Relaxed surfaces of Al3F11 (C2/c)

Miller indices refer to the conventional cell with roughly a = 7.0 Å, b = 12.1 Å, c = 7.2 Å, beta = 89.4°. A slab's termination, or an adsorbate's site, needn't be the most stable one. Unless it was free, the lattice is the bulk crystal's, which may come from another functional.

A (010) slab (12 Al and 44 F atoms), relaxed in r2SCAN with the first 26 atoms held:
56
Lattice="6.9789 0 0 0.0763 7.211 0 0 0 25.0365" pbc="T T F"
F 1.745 0 10.271
F 5.234 0 10.271
Al 1.763 1.803 10.254
Al 5.254 1.803 10.254
F 1.783 3.606 10.271
F 5.272 3.606 10.271
Al 1.803 5.408 10.289
Al 5.29 5.408 10.289
F 3.509 1.803 10.701
F 3.547 5.408 10.755
F 1.29 1.791 12.004
F 5.727 1.814 12.004
F 1.331 5.398 12.027
F 5.763 5.419 12.027
F 3.974 0.416 13.01
F 3.043 3.19 13.01
F 0 0 13.296
Al 0.019 1.803 13.292
F 0.038 3.606 13.296
Al 0.057 5.408 13.3
F 4.013 4.021 13.583
F 3.081 6.795 13.583
F 1.292 1.792 14.566
F 5.725 1.813 14.566
F 1.328 5.397 14.589
F 5.765 5.42 14.589
F 2.243 1.845 5.953
F 4.774 1.761 5.953
F 3.556 3.853 6.897
F 3.537 6.963 6.897
F 0.026 1.106 7.107
Al 3.509 1.803 7.056
F 6.991 2.499 7.107
Al 3.547 5.408 7.488
F 2.305 1.8 8.492
F 4.712 1.805 8.492
F 2.191 5.401 8.513
F 4.902 5.416 8.513
F 0.019 1.803 9.779
F 0.057 5.408 9.793
F 3.509 1.803 15.715
F 3.547 5.408 15.793
F 5.254 0.008 16.294
Al 1.798 1.795 16.316
Al 5.219 1.81 16.316
F 1.763 3.597 16.294
F 5.294 3.612 16.3
F 1.8 7.205 16.3
Al 1.832 5.4 16.36
Al 5.262 5.416 16.36
F 0.019 1.803 16.824
F 0.057 5.408 16.847
F 2.448 1.787 17.994
F 4.569 1.818 17.994
F 2.445 5.387 18.037
F 4.648 5.43 18.037

A (110) slab (12 Al and 44 F atoms), relaxed in r2SCAN with the first 24 atoms held:
56
Lattice="6.9841 0 0 0.0381 7.2113 0 0 0 26.0372" pbc="T T F"
F 0.021 1.768 10.824
F 7.005 5.374 10.81
Al 1.773 1.775 11.289
Al 5.254 1.775 11.281
F 1.768 3.578 11.279
F 5.26 3.578 11.279
Al 1.763 5.381 11.269
Al 5.266 5.381 11.277
F 1.787 7.184 11.279
F 5.279 7.184 11.279
F 3.514 1.782 11.748
F 3.515 5.388 11.735
F 1.305 1.759 13.032
F 5.735 1.771 13.026
F 1.278 5.365 13.005
F 5.733 5.376 13.017
F 3.51 3.971 13.742
F 3.988 0.363 14.029
Al 0.031 1.747 14.31
F 0.024 3.55 14.302
Al 7.002 5.353 14.294
F 0.043 7.156 14.302
F 3.045 6.738 14.575
F 3.522 3.129 14.861
F 3.411 1.772 6.741
F 3.39 5.371 6.74
F 0.925 0.452 7.193
F 0.9 3.853 7.233
F 6.934 0.008 8.096
F 6.907 3.453 8.152
Al 3.502 1.771 8.376
Al 3.51 5.376 8.373
F 3.553 3.574 8.535
F 3.571 7.179 8.529
F 2.161 1.777 9.532
F 4.872 1.771 9.518
F 2.158 5.384 9.516
F 4.879 5.379 9.516
F 1.357 1.717 15.491
F 5.649 5.343 15.462
F 5.814 1.743 15.691
F 1.234 5.341 15.674
F 3.499 1.734 16.93
F 3.522 5.313 16.968
Al 1.753 1.72 17.177
Al 5.267 5.333 17.154
F 1.76 3.472 17.378
F 5.264 3.584 17.375
F 5.251 7.085 17.356
F 1.815 7.184 17.387
Al 5.275 1.728 17.502
Al 1.752 5.327 17.515
F 0.113 1.711 17.841
F 6.911 5.345 17.807
F 4.817 1.725 19.1
F 2.165 5.318 19.124
